Relaxed structures from a DFT study of gaseous ReO3Cl; name: chlorotrioxorhenium

They can include metastable forms and fragments. An ion may have rearranged or come apart. Learned potentials proposed many of the starting structures.

The neutral form of ReO3Cl (1 Cl, 3 O and 1 Re atoms, singlet), relaxed in ωB97X-D3(BJ):
5
pbc="F F F"
Re -0.097 0.008 0.053
O 0.017 1.178 1.261
O -0.472 -1.483 0.745
O -1.301 0.442 -1.044
Cl 1.854 -0.145 -1.016

The cation of ReO3Cl (1 Cl, 3 O and 1 Re atoms, charge +1, doublet), relaxed in ωB97X-D3(BJ):
5
pbc="F F F"
Re -0.04 0.007 0.05
O 0.02 1.353 1.018
O -0.498 -1.3 0.963
O -1.374 0.29 -1.174
Cl 1.892 -0.35 -0.856

The anion of ReO3Cl (1 Cl, 3 O and 1 Re atoms, charge -1, doublet), relaxed in ωB97X-D3(BJ):
5
pbc="F F F"
Re -0.203 -0.085 -0.003
O 0.184 1.165 1.174
O -0.556 -1.56 0.802
O -1.393 0.491 -1.099
Cl 1.967 -0.012 -0.874
